Relaxed structures from a DFT study of interstitial O at the Σ3 (112)[1-10] symmetric tilt grain boundary in CsCl-type IrAl

They can include metastable forms and reference structures, such as a clean host or a free molecule. Learned potentials proposed many of the starting structures, and made any amorphous part.

A periodic cell (Al80Ir80O), relaxed in r2SCAN with the first 24 atoms held:
161
Lattice="8.4672 5.1851 0 -8.4672 5.1851 0 0 0 24.7844" pbc="T T T"
Ir -2.117 1.778 0
Ir 2.117 1.778 0
Al -6.35 4.373 0
Al -2.117 4.373 0
Al 2.117 4.373 0
Al 6.35 4.373 0
Ir -2.117 6.963 0
Ir 2.117 6.963 0
Al 0 0.901 1.334
Al -4.234 6.087 1.334
Al 0 6.087 1.334
Al 4.234 6.087 1.334
Ir -4.233 3.48 1.367
Ir 0 3.48 1.367
Ir 4.233 3.48 1.367
Ir 0 8.665 1.367
Al 0 0.901 23.45
Ir -4.233 3.48 23.418
Ir 0 3.48 23.418
Ir 4.233 3.48 23.418
Al -4.234 6.087 23.45
Al 0 6.087 23.45
Al 4.234 6.087 23.45
Ir 0 8.665 23.418
Al -2.116 2.602 2.488
Al 2.117 2.602 2.49
Ir -6.35 5.201 2.518
Ir -2.117 5.202 2.517
Ir 2.117 5.202 2.517
Ir 6.349 5.202 2.516
Al -2.117 7.786 2.487
Al 2.117 7.787 2.488
Al -4.233 4.334 3.739
Al 0.001 4.333 3.738
Al 4.232 4.333 3.739
Al -0.001 9.517 3.734
Ir 0 1.736 3.768
Ir -4.233 6.922 3.77
Ir 0.001 6.922 3.766
Ir 4.233 6.922 3.768
Al 6.348 6.05 4.95
Ir -2.116 3.465 4.962
Ir 2.116 3.461 4.966
Al -6.348 6.052 4.956
Al -2.115 6.051 4.956
Al 2.117 6.05 4.955
Ir -2.118 8.644 4.962
Ir 2.117 8.646 4.966
Al -4.235 2.595 6.179
Al -0.001 2.595 6.183
Al 4.235 2.593 6.187
Ir -4.231 5.187 6.183
Ir 0.003 5.188 6.176
Ir 4.23 5.185 6.178
Al 0.001 7.774 6.181
Ir -0.001 10.366 6.171
Ir -2.126 1.725 7.379
Ir 2.118 1.726 7.396
Al -6.349 4.322 7.409
Al -2.111 4.32 7.412
Al 2.119 4.322 7.42
Al 6.345 4.31 7.397
Ir -2.11 6.903 7.399
Ir 2.121 6.91 7.398
Al -0.007 0.845 8.58
Ir 4.235 3.443 8.594
Ir -4.233 3.458 8.591
Ir 0.004 3.458 8.59
Al -4.232 6.04 8.641
Al 0.018 6.032 8.636
Al 4.227 6.041 8.631
Ir 0.004 8.624 8.591
Ir -6.375 5.167 9.843
Ir 6.326 5.161 9.791
Al -2.13 2.596 9.857
Al 2.119 2.588 9.874
Ir -2.098 5.172 9.855
Ir 2.128 5.171 9.857
Al -2.094 7.771 9.878
Al 2.122 7.767 9.886
Ir -0.158 1.565 10.914
Al -4.181 4.291 11.027
Al 0.036 4.267 11.049
Al 4.325 4.351 11.041
Ir -4.212 6.929 11.002
Ir 0.019 6.878 11.022
Ir 4.251 6.936 11.011
Al 0.002 9.424 11.051
O 1.191 1.89 12.392
Ir -2.018 3.418 12.392
Ir 2.485 3.573 12.394
Al -6.02 5.834 12.394
Al -2.112 5.991 12.393
Al 2.17 6.01 12.394
Al 6.305 5.965 12.393
Ir -2.041 8.56 12.393
Ir 2.171 8.584 12.393
Al 0.037 4.267 13.738
Al 4.326 4.351 13.746
Al 0.002 9.424 13.735
Al -4.18 4.29 13.759
Ir -4.21 6.929 13.783
Ir 0.021 6.877 13.763
Ir 4.253 6.936 13.775
Ir -0.157 1.566 13.871
Al -2.129 2.596 14.929
Al 2.12 2.588 14.911
Ir -6.375 5.167 14.943
Ir -2.097 5.172 14.931
Ir 2.13 5.171 14.93
Al -2.093 7.771 14.907
Al 2.123 7.767 14.899
Ir 6.327 5.16 14.994
Al -4.231 6.04 16.145
Al 0.019 6.032 16.15
Al -0.007 0.845 16.205
Ir 4.236 3.443 16.192
Ir -4.233 3.458 16.195
Ir 0.005 3.457 16.196
Al 4.228 6.042 16.155
Ir 0.004 8.624 16.194
Ir -2.125 1.724 17.406
Ir 2.118 1.725 17.389
Al -6.348 4.322 17.376
Al -2.11 4.32 17.373
Al 2.12 4.322 17.365
Al 6.346 4.31 17.388
Ir -2.11 6.903 17.387
Ir 2.122 6.91 17.387
Al -4.235 2.595 18.606
Al 0 2.594 18.602
Ir -4.23 5.187 18.602
Ir 0.004 5.188 18.609
Ir 4.231 5.184 18.607
Al -4.232 7.777 18.598
Al 0.002 7.774 18.604
Ir 0 10.366 18.614
Ir -2.116 3.464 19.823
Ir 2.116 3.461 19.818
Al 2.117 6.05 19.829
Al 6.348 6.05 19.835
Al -6.348 6.051 19.829
Al -2.115 6.05 19.829
Ir -2.117 8.644 19.822
Ir 2.118 8.646 19.819
Ir 0 1.736 21.017
Al -4.233 4.333 21.046
Al 0.001 4.332 21.047
Al 4.232 4.332 21.046
Ir -4.233 6.921 21.015
Ir 0.001 6.922 21.018
Ir 4.233 6.922 21.017
Al 0 9.516 21.051
Al -2.116 2.602 22.296
Al 2.117 2.601 22.295
Ir -6.35 5.201 22.266
Ir -2.116 5.202 22.268
Ir 2.117 5.202 22.267
Ir 6.35 5.201 22.269
Al -2.117 7.786 22.297
Al 2.117 7.786 22.297

A slab (Al80Ir80O), relaxed in r2SCAN with the first 24 atoms held:
161
Lattice="8.4672 5.1851 0 -8.4672 5.1851 0 0 0 36.31" pbc="T T F"
Al -0.002 0.932 17.431
Ir -4.236 3.514 17.407
Ir -0.002 3.514 17.407
Ir 4.231 3.514 17.407
Al -4.236 6.117 17.431
Al -0.002 6.117 17.431
Al 4.231 6.117 17.431
Ir -0.002 8.699 17.407
Ir -2.119 1.817 18.763
Ir 2.114 1.817 18.763
Al -6.353 4.407 18.77
Al -2.119 4.407 18.77
Al 2.114 4.407 18.77
Al 6.348 4.407 18.77
Ir -2.119 7.002 18.763
Ir 2.114 7.002 18.763
Al -0.002 0.924 20.101
Ir -4.236 3.503 20.126
Ir -0.002 3.503 20.126
Ir 4.231 3.503 20.126
Al -4.236 6.109 20.101
Al -0.002 6.109 20.101
Al 4.231 6.109 20.101
Ir -0.002 8.688 20.126
O 1.339 4.758 5.547
Al 2.1 6.124 6.389
Al -6.345 5.94 6.514
Al -2.129 5.984 6.519
Al 6.344 5.996 6.512
Ir 2.32 3.192 6.575
Ir -2.127 3.404 6.66
Ir -2.124 8.575 6.664
Ir 2.121 8.611 6.661
Al 0.092 4.4 6.851
Al -0.008 9.511 7.532
Al -4.229 4.292 7.576
Al 4.258 4.299 7.598
Ir 4.208 6.835 7.643
Ir 0 1.715 7.68
Ir -4.225 6.818 7.708
Ir -0.028 6.859 7.7
Al -2.117 2.591 8.921
Al 2.103 2.583 8.901
Ir 2.087 5.149 8.896
Al -2.12 7.755 8.934
Al 2.097 7.751 8.919
Ir -6.359 5.177 8.986
Ir -2.108 5.167 8.98
Ir 6.349 5.192 8.971
Al 4.197 6.056 10.047
Al 0 0.89 10.079
Al -4.217 6.047 10.083
Al 0.002 6.044 10.059
Ir -4.246 3.462 10.157
Ir -0.003 3.462 10.169
Ir 4.231 3.474 10.161
Ir -0.006 8.673 10.169
Al -2.117 4.329 11.347
Al 2.107 4.337 11.319
Ir -2.131 1.735 11.375
Ir 2.126 1.739 11.376
Al -6.355 4.334 11.359
Al 6.346 4.337 11.354
Ir -2.119 6.928 11.381
Ir 2.107 6.925 11.374
Al -0.002 2.623 12.54
Ir -0.004 0.035 12.594
Al -4.239 2.616 12.556
Al 4.231 2.618 12.559
Ir -4.233 5.21 12.591
Ir -0.003 5.219 12.587
Ir 4.222 5.215 12.583
Al -0.004 7.807 12.556
Ir -2.119 3.486 13.8
Ir 2.112 3.49 13.794
Al -6.353 6.08 13.8
Al -2.118 6.076 13.803
Al 2.111 6.076 13.8
Al 6.345 6.079 13.8
Ir -2.122 8.675 13.803
Ir 2.114 8.674 13.805
Ir -0.003 1.772 14.999
Al -4.235 4.362 15.018
Al -0.003 4.363 15.015
Al 4.228 4.363 15.015
Ir -4.237 6.955 15.001
Ir -0.003 6.956 15.001
Ir 4.229 6.955 15.001
Al -0.003 9.551 15.019
Ir 2.114 5.231 16.249
Ir 6.347 5.231 16.249
Al -2.119 2.633 16.27
Al 2.114 2.634 16.267
Ir -6.352 5.232 16.25
Ir -2.119 5.231 16.25
Al -2.119 7.818 16.272
Al 2.114 7.818 16.272
Al -2.119 2.627 21.269
Al 2.114 2.626 21.269
Ir -6.353 5.228 21.279
Ir -2.12 5.228 21.278
Ir 2.114 5.228 21.279
Ir 6.348 5.228 21.278
Al -2.119 7.812 21.269
Al 2.114 7.812 21.269
Ir -0.003 1.754 22.534
Al -4.237 4.35 22.512
Al -0.004 4.35 22.512
Al 4.23 4.35 22.512
Ir -4.237 6.939 22.534
Ir -0.003 6.939 22.534
Ir 4.23 6.939 22.534
Al -0.004 9.535 22.512
Ir -2.121 3.487 23.723
Ir 2.112 3.487 23.723
Al -6.354 6.07 23.748
Al -2.12 6.07 23.748
Al 2.114 6.07 23.748
Al 6.347 6.07 23.748
Ir -2.121 8.672 23.723
Ir 2.112 8.672 23.723
Ir -4.238 5.186 24.944
Ir -0.004 5.186 24.944
Ir 4.229 5.186 24.944
Ir 8.463 5.186 24.944
Al -4.237 2.6 24.966
Al -0.003 2.6 24.966
Al 4.23 2.6 24.966
Al -0.003 7.785 24.966
Ir -2.121 1.741 26.157
Ir 2.113 1.741 26.157
Al -6.354 4.329 26.24
Al -2.12 4.329 26.24
Al 2.113 4.329 26.24
Al 6.347 4.329 26.24
Ir -2.121 6.926 26.157
Ir 2.113 6.926 26.157
Al -0.003 0.839 27.388
Ir -4.237 3.436 27.351
Ir -0.004 3.436 27.351
Ir 4.23 3.436 27.35
Al -4.236 6.024 27.388
Al -0.003 6.024 27.388
Al 4.231 6.024 27.388
Ir -0.004 8.621 27.351
Ir -6.35 5.107 28.639
Ir -2.116 5.107 28.639
Ir 2.117 5.107 28.639
Ir 6.351 5.107 28.639
Al -2.119 2.563 28.804
Al 2.115 2.563 28.804
Al -2.119 7.748 28.804
Al 2.114 7.748 28.804
Ir -0.001 1.633 29.659
Ir -4.234 6.819 29.659
Ir -0.001 6.819 29.659
Ir 4.233 6.819 29.659
Al -4.233 4.229 29.812
Al 0.001 4.229 29.812
Al 4.234 4.229 29.812
Al 0.001 9.414 29.812

A slab (Al80Ir80O), relaxed in r2SCAN with the first 24 atoms held:
161
Lattice="8.4672 5.1851 0 -8.4672 5.1851 0 0 0 36.31" pbc="T T F"
Al -0.002 0.932 17.431
Ir -4.236 3.514 17.407
Ir -0.002 3.514 17.407
Ir 4.231 3.514 17.407
Al -4.236 6.117 17.431
Al -0.002 6.117 17.431
Al 4.231 6.117 17.431
Ir -0.002 8.699 17.407
Ir -2.119 1.817 18.763
Ir 2.114 1.817 18.763
Al -6.353 4.407 18.77
Al -2.119 4.407 18.77
Al 2.114 4.407 18.77
Al 6.348 4.407 18.77
Ir -2.119 7.002 18.763
Ir 2.114 7.002 18.763
Al -0.002 0.924 20.101
Ir -4.236 3.503 20.126
Ir -0.002 3.503 20.126
Ir 4.231 3.503 20.126
Al -4.236 6.109 20.101
Al -0.002 6.109 20.101
Al 4.231 6.109 20.101
Ir -0.002 8.688 20.126
O 2.1 4.716 5.292
Al 2.112 6.099 6.359
Ir 2.113 3.217 6.507
Al -6.354 5.902 6.493
Al -2.1 5.959 6.505
Al 6.327 5.959 6.505
Ir -2.108 3.366 6.659
Ir -2.132 8.55 6.658
Ir 2.115 8.586 6.658
Al -4.225 4.273 7.528
Al 0.007 4.262 7.548
Al 4.218 4.261 7.549
Al -0.016 9.46 7.522
Ir 0.031 1.633 7.692
Ir -4.273 6.816 7.692
Ir 0.008 6.818 7.668
Ir 4.218 6.813 7.667
Al -2.121 2.563 8.92
Al 2.113 2.572 8.908
Ir 2.111 5.154 8.896
Al -2.122 7.748 8.919
Al 2.113 7.749 8.921
Ir -6.356 5.153 8.985
Ir -2.13 5.171 8.964
Ir 6.355 5.171 8.964
Al -0.001 0.871 10.083
Ir -0.005 3.477 10.15
Ir 4.229 3.477 10.149
Al -4.242 6.056 10.084
Al 0.001 6.059 10.063
Al 4.225 6.059 10.063
Ir -4.236 3.471 10.159
Ir -0.007 8.655 10.158
Al 2.113 4.338 11.323
Ir -2.118 1.737 11.371
Ir 2.112 1.741 11.372
Al -6.354 4.328 11.358
Al -2.121 4.332 11.351
Al 6.347 4.332 11.35
Ir -2.125 6.922 11.371
Ir 2.113 6.922 11.371
Ir -0.004 0.03 12.591
Al -4.236 2.619 12.554
Al -0.003 2.62 12.554
Al 4.229 2.62 12.554
Ir -4.238 5.216 12.592
Ir -0.003 5.216 12.582
Ir 4.228 5.216 12.582
Al -0.005 7.804 12.554
Ir -2.12 3.487 13.799
Ir 2.113 3.49 13.793
Al -6.354 6.079 13.803
Al -2.119 6.077 13.802
Al 2.113 6.077 13.801
Al 6.346 6.077 13.802
Ir -2.122 8.672 13.798
Ir 2.113 8.673 13.804
Ir -0.003 1.771 14.999
Al -4.236 4.363 15.02
Al -0.003 4.364 15.016
Al 4.229 4.363 15.016
Ir -4.238 6.957 15
Ir -0.003 6.955 14.998
Ir 4.23 6.955 14.999
Al -0.004 9.548 15.019
Ir -2.119 5.231 16.248
Ir 2.114 5.231 16.247
Ir 6.347 5.231 16.248
Al -2.119 2.633 16.272
Al 2.114 2.634 16.269
Ir -6.353 5.233 16.251
Al -2.119 7.818 16.272
Al 2.114 7.818 16.273
Al -2.119 2.627 21.269
Al 2.114 2.627 21.269
Ir -6.353 5.228 21.278
Ir -2.119 5.228 21.278
Ir 2.114 5.228 21.278
Ir 6.348 5.228 21.278
Al -2.119 7.812 21.269
Al 2.114 7.812 21.269
Ir -0.004 1.754 22.534
Al -4.237 4.35 22.512
Al -0.004 4.35 22.512
Al 4.23 4.35 22.512
Ir -4.237 6.939 22.534
Ir -0.003 6.939 22.534
Ir 4.23 6.939 22.534
Al -0.004 9.536 22.512
Ir -2.121 3.487 23.723
Ir 2.112 3.487 23.723
Al -6.354 6.07 23.748
Al -2.12 6.07 23.748
Al 2.113 6.07 23.748
Al 6.347 6.07 23.748
Ir -2.121 8.672 23.723
Ir 2.112 8.672 23.723
Ir -0.004 0.002 24.944
Ir -4.238 5.187 24.944
Ir -0.004 5.187 24.944
Ir 4.229 5.187 24.944
Al -4.237 2.6 24.966
Al -0.003 2.6 24.966
Al 4.23 2.6 24.966
Al -0.003 7.785 24.966
Ir -2.121 1.742 26.157
Ir 2.113 1.742 26.157
Al -6.354 4.329 26.24
Al -2.12 4.329 26.24
Al 2.113 4.329 26.24
Al 6.347 4.329 26.24
Ir -2.121 6.927 26.157
Ir 2.112 6.927 26.157
Al -0.003 0.839 27.388
Ir -4.237 3.436 27.35
Ir -0.004 3.436 27.35
Ir 4.23 3.436 27.35
Al -4.236 6.024 27.388
Al -0.003 6.024 27.388
Al 4.231 6.024 27.388
Ir -0.004 8.621 27.35
Ir -6.35 5.108 28.639
Ir -2.117 5.108 28.639
Ir 2.117 5.108 28.639
Ir 6.351 5.108 28.639
Al -2.119 2.564 28.804
Al 2.114 2.564 28.804
Al -2.119 7.749 28.804
Al 2.114 7.749 28.804
Ir -0.001 1.634 29.659
Ir -4.234 6.819 29.659
Ir -0.001 6.819 29.659
Ir 4.233 6.819 29.659
Al -4.233 4.23 29.812
Al 0.001 4.23 29.812
Al 4.234 4.23 29.812
Al 0.001 9.415 29.812

A slab (Al80Ir80O), relaxed in r2SCAN with the first 24 atoms held:
161
Lattice="8.4672 5.1851 0 -8.4672 5.1851 0 0 0 36.31" pbc="T T F"
Al -0.002 0.932 17.431
Ir -4.236 3.514 17.407
Ir -0.002 3.514 17.407
Ir 4.231 3.514 17.407
Al -4.236 6.117 17.431
Al -0.002 6.117 17.431
Al 4.231 6.117 17.431
Ir -0.002 8.699 17.407
Ir -2.119 1.817 18.763
Ir 2.114 1.817 18.763
Al -6.353 4.407 18.77
Al -2.119 4.407 18.77
Al 2.114 4.407 18.77
Al 6.348 4.407 18.77
Ir -2.119 7.002 18.763
Ir 2.114 7.002 18.763
Al -0.002 0.924 20.101
Ir -4.236 3.503 20.126
Ir -0.002 3.503 20.126
Ir 4.231 3.503 20.126
Al -4.236 6.109 20.101
Al -0.002 6.109 20.101
Al 4.231 6.109 20.101
Ir -0.002 8.688 20.126
Al -6.35 5.965 6.5
Al -2.117 5.965 6.5
Al 2.117 5.965 6.5
Al 6.35 5.965 6.5
Ir -2.118 3.369 6.653
Ir 2.115 3.369 6.653
Ir -2.118 8.555 6.653
Ir 2.115 8.554 6.653
Al -4.237 4.299 7.506
Al -0.003 4.299 7.506
Al 4.231 4.299 7.506
Al -0.003 9.484 7.506
Ir 0 1.657 7.675
Ir -4.234 6.843 7.675
Ir 0 6.843 7.675
Ir 4.233 6.843 7.675
Al -2.12 2.574 8.924
Al 2.113 2.574 8.924
Al -2.12 7.759 8.924
Al 2.113 7.759 8.924
Ir -6.355 5.171 8.963
Ir -2.121 5.171 8.963
Ir 2.112 5.171 8.963
Ir 6.346 5.171 8.963
Al -0.004 0.876 10.071
Al -4.238 6.061 10.071
Al -0.004 6.061 10.071
Al 4.23 6.061 10.071
Ir -4.238 3.474 10.155
Ir -0.005 3.474 10.155
Ir 4.229 3.474 10.155
Ir -0.005 8.659 10.155
Al -6.354 4.333 11.349
Al -2.12 4.333 11.349
Al 2.113 4.333 11.349
Al 6.347 4.333 11.349
Ir -2.121 1.738 11.372
Ir 2.112 1.738 11.372
Ir -2.122 6.923 11.372
Ir 2.112 6.923 11.372
Ir -0.005 0.031 12.586
Al -4.237 2.62 12.553
Al -0.004 2.62 12.553
Al 4.23 2.62 12.553
Ir -4.238 5.216 12.587
Ir -0.005 5.216 12.587
Ir 4.229 5.216 12.587
Al -0.004 7.805 12.553
Ir -2.121 3.487 13.798
Ir 2.113 3.487 13.798
Al -6.354 6.077 13.803
Al -2.121 6.077 13.803
Al 2.113 6.077 13.803
Al 6.347 6.077 13.803
Ir -2.121 8.672 13.798
Ir 2.113 8.672 13.798
Ir -0.004 1.77 14.999
Al -4.237 4.363 15.018
Al -0.003 4.363 15.018
Al 4.23 4.363 15.018
Ir -4.237 6.956 14.999
Ir -0.003 6.956 14.999
Ir 4.23 6.956 14.999
Al -0.004 9.548 15.017
Ir -6.353 5.231 16.248
Ir -2.12 5.231 16.248
Ir 2.114 5.231 16.248
Ir 6.347 5.231 16.248
Al -2.119 2.633 16.272
Al 2.114 2.633 16.272
Al -2.12 7.818 16.272
Al 2.114 7.818 16.271
Al -2.118 2.625 21.268
Al 2.113 2.625 21.268
Ir -6.353 5.226 21.279
Ir -2.119 5.226 21.279
Ir 2.113 5.226 21.279
Ir 6.348 5.227 21.279
Al -2.12 7.81 21.268
Al 2.115 7.81 21.269
Ir -0.003 1.753 22.537
Al -4.236 4.347 22.512
Al -0.004 4.347 22.515
Al 4.23 4.347 22.512
Ir -4.238 6.936 22.534
Ir -0.004 6.936 22.535
Ir 4.232 6.936 22.533
Al -0.004 9.534 22.512
Ir -2.119 3.482 23.726
Ir 2.11 3.482 23.726
Al -6.355 6.066 23.75
Al -2.121 6.066 23.747
Al 2.115 6.066 23.747
Al 6.348 6.066 23.749
Ir -2.122 8.668 23.723
Ir 2.113 8.667 23.722
Ir -4.238 5.181 24.945
Ir 4.229 5.181 24.945
Ir -0.004 10.363 24.947
Al -4.237 2.594 24.964
Al -0.004 2.597 24.981
Al 4.23 2.594 24.964
Ir -0.004 5.185 24.953
Al -0.004 7.782 24.965
Ir -2.122 1.735 26.163
Ir 2.113 1.735 26.165
Al -6.354 4.323 26.239
Al -2.113 4.321 26.229
Al 2.106 4.321 26.228
Al 6.347 4.323 26.239
Ir -2.12 6.926 26.155
Ir 2.111 6.926 26.154
Ir -4.229 3.429 27.346
Ir 4.221 3.429 27.348
Al -0.004 0.828 27.378
Ir -0.004 3.434 27.381
Al -4.238 6.016 27.383
Al -0.003 6.021 27.419
Al 4.231 6.016 27.382
Ir -0.004 8.59 27.364
Ir -6.352 5.087 28.64
Ir -2.122 5.1 28.6
Ir 2.119 5.101 28.6
Ir 6.348 5.088 28.639
Al -2.115 2.544 28.808
Al 2.109 2.545 28.811
Al -2.108 7.739 28.775
Al 2.104 7.74 28.775
Ir -4.229 6.822 29.647
Ir 4.227 6.821 29.647
Ir -0.003 1.57 29.664
Al -4.239 4.223 29.808
Al 4.234 4.223 29.81
Ir 0 6.787 29.755
Al -0.002 9.373 29.799
Al -0.004 4.04 29.956
O 0.003 5.388 31.074
